Relaxed structures: amorphous SiO2/HfO2 with an oxide layer of 50% B and 50% Te

Each slab has the added oxide between SiO2 below and HfO2 above. Learned potentials melted, quenched and relaxed it. DFT then relaxed only its middle, for up to 12 steps.

A slab (B4Hf24O110Si24Te4), relaxed in r2SCAN:
166
Lattice="10.5 0 0 0 10.5 0 0 0 29" pbc="T T F"
O 7.371 4.934 5.109
O 4.651 5.591 5.081
O 2.756 3.813 5.317
O 6.246 7.569 5.295
O 1.428 1.684 5.356
O 9.384 2.866 5.35
O 9.777 0.232 5.62
Si 6.162 5.963 5.598
O 4.251 1.66 5.782
Si 10.389 1.69 5.924
Si 8.045 3.649 5.937
Si 3.29 5.213 5.899
O 2.093 6.323 5.912
O 6.211 10.37 5.921
Si 2.782 2.344 6.005
O 6.855 2.518 5.96
O 8.3 8.687 6.069
Si 6.706 8.83 6.241
O 0.492 8.458 6.259
Si 5.757 1.38 6.396
Si 9.676 9.382 6.504
Si 1.117 7.121 6.95
O 6.214 5.723 7.203
O 8.59 4.231 7.377
O 3.717 4.89 7.429
O 10.267 6.33 7.436
O 10.495 1.789 7.556
O 2.528 2.356 7.623
O 6.161 8.542 7.738
O 5.701 1.542 8.009
O 9.468 9.701 8.075
O 0.676 4.146 8.241
Si 9.78 4.975 8.202
Si 5.046 5.304 8.235
O 2.06 7.514 8.221
Si 1.121 2.605 8.397
O 5.597 4.026 9.027
O 4.869 6.621 9.144
Si 6.077 7.749 9.184
Si 5.342 2.461 9.323
O 7.453 6.998 9.589
Si 9.754 9.599 9.643
O 9.174 5.066 9.691
Si 1.765 7.697 9.784
O 0.287 8.371 9.924
O 1.378 2.312 9.954
O 3.869 2.395 9.967
O 10.423 0.4 10.309
O 1.68 6.194 10.332
O 5.509 8.696 10.391
O 8.354 9.394 10.444
O 6.283 2.001 10.517
O 2.857 8.58 10.561
Te 8.876 6.465 10.907
Si 2.626 2.544 10.974
O 8.627 2.002 11.43
Si 4.251 8.579 11.405
O 2.353 4.009 11.642
Si 9.876 1.021 11.701
Si 1.481 5.392 11.721
Si 7.082 1.801 11.871
O 10.406 5.263 12.011
O 7.629 5.569 12.043
Si 8.007 9.587 12.057
O 2.917 1.53 12.211
O 6.903 0.241 12.317
O 0.427 1.974 12.441
O 4.318 7.263 12.383
O 4.29 9.857 12.37
O 7.624 8.158 12.624
O 9.407 10.249 12.623
O 2.197 6.258 12.899
O 6.681 2.833 13.041
Si 3.545 0.474 13.26
B 3.467 6.615 13.261
Te 7.237 6.423 13.749
Te 0.111 3.128 13.934
O 2.4 10.118 14.121
B 7.329 3.264 14.223
O 8.781 2.609 14.33
O 4.45 1.141 14.406
O 8.975 6.757 14.411
O 7.407 4.659 14.48
O 3.855 6.333 14.537
O 0.653 1.7 15
O 6.786 2.667 15.477
O 2.916 3.287 15.603
O 0.999 5.781 15.731
O 0.849 8.734 15.715
Hf 4.835 2.395 15.917
Te 2.568 9.367 15.866
Hf 9.989 7.303 15.986
Hf 3.069 5.381 16.11
O 10.283 3.764 16.168
Hf 8.628 2.293 16.543
Hf 1.437 2.429 16.779
B 0.389 4.953 16.754
O 8.703 8.466 16.807
O 2.358 0.468 16.899
O 4.76 4.334 16.876
O 7.876 0.53 17.038
O 2.969 6.772 17.419
O 5.117 1.403 17.517
O 9.877 5.779 17.463
O 10.282 1.583 17.576
O 1.501 4.433 17.619
Si 8.184 9.614 17.848
B 5.431 4.699 18.061
O 5.82 5.992 18.118
O 8.412 3.288 18.285
O 2.463 2.341 18.615
O 6.885 8.935 18.571
O 1.903 8.97 18.655
O 9.293 9.993 18.924
O 5.648 3.73 18.999
Hf 2.361 0.305 19.128
Hf 9.316 4.938 19.29
Hf 2.589 7.219 19.33
Hf 9.422 1.445 19.441
Hf 5.695 1.804 19.399
Hf 6.144 7.372 19.464
O 4.315 8.013 19.65
Hf 1.965 3.982 19.723
O 0.023 3.362 19.785
O 3.463 5.358 19.852
O 0.715 5.785 19.919
O 4.132 0.633 20.011
O 7.452 1.092 19.955
O 7.715 5.931 19.988
O 0.701 0.703 20.08
O 2.297 1.981 21.643
O 5.792 1.98 21.637
O 9.301 1.983 21.635
O 2.298 7.23 21.639
O 5.795 7.231 21.639
O 9.298 7.234 21.637
O 2.296 4.708 21.833
O 5.793 4.709 21.828
O 9.294 4.711 21.83
O 2.298 9.957 21.831
O 5.794 9.959 21.835
O 9.297 9.963 21.831
Hf 0.548 0.579 22.124
Hf 4.045 0.577 22.128
Hf 7.545 0.576 22.122
Hf 0.544 5.828 22.123
Hf 4.044 5.829 22.124
Hf 7.544 5.828 22.122
Hf 2.295 3.244 23.225
Hf 5.793 3.243 23.218
Hf 9.295 3.242 23.218
Hf 2.296 8.493 23.222
Hf 5.795 8.492 23.223
Hf 9.296 8.495 23.219
O 0.545 1.953 23.594
O 4.046 1.954 23.597
O 7.546 1.953 23.588
O 0.543 4.394 23.648
O 7.542 4.392 23.644
O 0.546 7.205 23.591
O 4.045 7.203 23.595
O 7.547 7.203 23.591
O 0.546 9.646 23.649
O 7.546 9.644 23.648
O 4.045 4.395 23.65
O 4.044 9.644 23.655

A slab (B4Hf24O110Si24Te4), relaxed in r2SCAN:
166
Lattice="10.5 0 0 0 10.5 0 0 0 29" pbc="T T F"
O 0.847 8.879 5.006
O 0.932 1.259 5.221
O 0.265 6.257 5.333
O 2.784 7.264 5.348
Si 1.23 7.497 5.776
O 1.045 3.868 5.926
Si 0.783 10.255 5.857
O 8.918 4.305 5.995
O 5.348 8.243 5.958
O 4.71 5.647 6.086
Si 10.377 4.962 6.239
Si 4.135 7.156 6.205
Si 1.398 2.364 6.351
O 9.794 10.191 6.453
O 8.168 1.87 6.576
O 4.761 0.127 6.742
O 2.973 2.084 6.652
O 6.418 3.913 6.773
Si 7.937 3.423 6.95
O 2.071 10.156 6.875
Si 5.804 9.42 7.026
O 7.31 9.97 6.958
Si 8.584 0.428 7.2
Si 3.33 0.616 7.282
Si 5.347 4.935 7.401
O 1.03 7.616 7.405
O 0.608 2.029 7.731
O 10.328 5.417 7.802
O 3.703 7.353 7.764
O 4.253 4.157 8.311
O 5.888 6.121 8.424
O 8.192 3.64 8.523
O 5.713 8.797 8.53
Si 0.256 6.779 8.57
O 9.165 0.664 8.722
Si 4.938 7.411 8.82
O 3.46 0.611 8.889
Si 0.018 1.452 9.114
O 9.444 7.478 9.292
O 1.371 6.489 9.702
Si 3.986 3.638 9.827
O 1.089 0.574 9.933
O 10.159 2.719 10.009
O 2.687 2.707 10.096
Si 8.747 3.475 10.05
Si 2.619 1.068 10.195
O 5.251 2.73 10.23
O 4.52 7.456 10.337
O 3.843 4.915 10.807
Si 9.026 7.831 10.84
O 7.719 2.607 10.91
O 9.088 4.739 11.018
O 8.47 9.337 11.084
O 6.271 0.502 11.195
Si 6.263 2.111 11.304
Si 1.25 6.534 11.31
Si 4.066 6.376 11.427
O 3.162 0.44 11.581
O 7.84 6.927 11.55
O 10.476 7.539 11.612
O 0.991 5.072 11.908
O 2.663 6.97 11.979
Si 7.252 9.991 12.009
Si 10.017 4.571 12.377
O 5.291 6.294 12.47
O 6.316 8.751 12.516
Si 6.638 7.183 12.633
O 5.87 2.762 12.768
O 10.076 3.088 12.956
Si 2.71 0.312 13.171
O 7.818 0.308 13.246
O 1.649 1.573 13.221
O 1.856 9.425 13.425
O 9.608 5.566 13.6
O 3.973 0.358 14.18
O 7.087 6.808 14.161
Te 9.808 7.415 14.179
B 2.155 8.354 14.239
Te 5.285 3.066 14.536
O 1.197 7.364 14.491
Te 0.705 2.564 14.56
O 6.206 4.7 14.874
O 3.335 8.221 14.876
O 9.663 1.689 15.085
Hf 8.041 0.592 15.2
B 6.581 5.987 15.184
O 9.091 9.393 15.332
O 6.474 2.013 15.401
O 6.369 9.467 15.605
O 1.716 1.257 15.743
O 9.359 6.859 15.893
Hf 4.387 9.572 15.851
O 6.566 6.556 16.416
Hf 7.93 8.287 16.518
B 2.577 1.45 16.786
O 3.576 0.52 16.959
O 7.9 0.379 17.307
O 2.493 2.433 17.727
O 4.186 8.435 17.744
O 10.415 1.72 17.954
O 9.334 8.479 18.032
O 1.386 8.667 18.045
O 9.597 5.137 18.142
O 1.587 5.225 18.123
O 4.37 5.298 18.129
O 6.777 8.611 18.171
Te 6.235 0.16 18.323
Hf 5.454 6.886 18.385
Hf 0.141 10.339 18.441
Hf 0.41 6.871 18.486
Hf 0.486 3.488 18.614
O 5.365 2.039 18.684
O 6.826 3.877 19.249
B 5.678 3.22 19.332
O 1.889 0.19 19.449
Hf 2.983 8.792 19.48
Hf 3.274 1.703 19.599
Hf 3.036 5.231 19.61
O 7.141 6.695 19.57
Hf 8.37 5.045 19.719
Hf 8.199 8.582 19.786
O 1.904 7 19.854
O 7.124 10.396 19.913
O 2.019 3.395 19.955
O 4.319 10.392 20.021
O 4.57 3.553 20.129
O 9.663 6.922 20.119
O 4.399 7.081 20.078
O 9.741 10.04 20.097
O 9.755 3.582 20.168
O 3.252 1.695 21.79
O 8.5 1.693 21.786
O 3.248 5.187 21.792
O 8.497 5.187 21.794
O 3.251 8.686 21.793
O 8.499 8.684 21.792
O 0.525 1.689 21.987
O 5.776 1.688 21.982
O 0.523 5.188 21.995
O 5.774 5.187 21.989
O 0.525 8.686 21.99
O 5.775 8.687 21.987
Hf 4.659 3.437 22.275
Hf 9.91 3.438 22.279
Hf 4.66 6.935 22.276
Hf 9.91 6.937 22.282
Hf 4.663 10.438 22.276
Hf 9.913 10.438 22.273
Hf 1.997 1.688 23.374
Hf 7.247 1.688 23.37
Hf 1.996 5.186 23.379
Hf 7.245 5.186 23.377
Hf 1.996 8.686 23.377
Hf 7.245 8.686 23.375
O 3.288 3.437 23.748
O 3.287 6.937 23.747
O 3.29 10.44 23.745
O 8.539 10.44 23.741
O 0.847 3.436 23.806
O 6.098 3.436 23.8
O 8.539 3.436 23.75
O 0.847 6.939 23.81
O 6.097 6.938 23.802
O 8.537 6.937 23.752
O 0.85 10.438 23.8
O 6.1 10.439 23.8
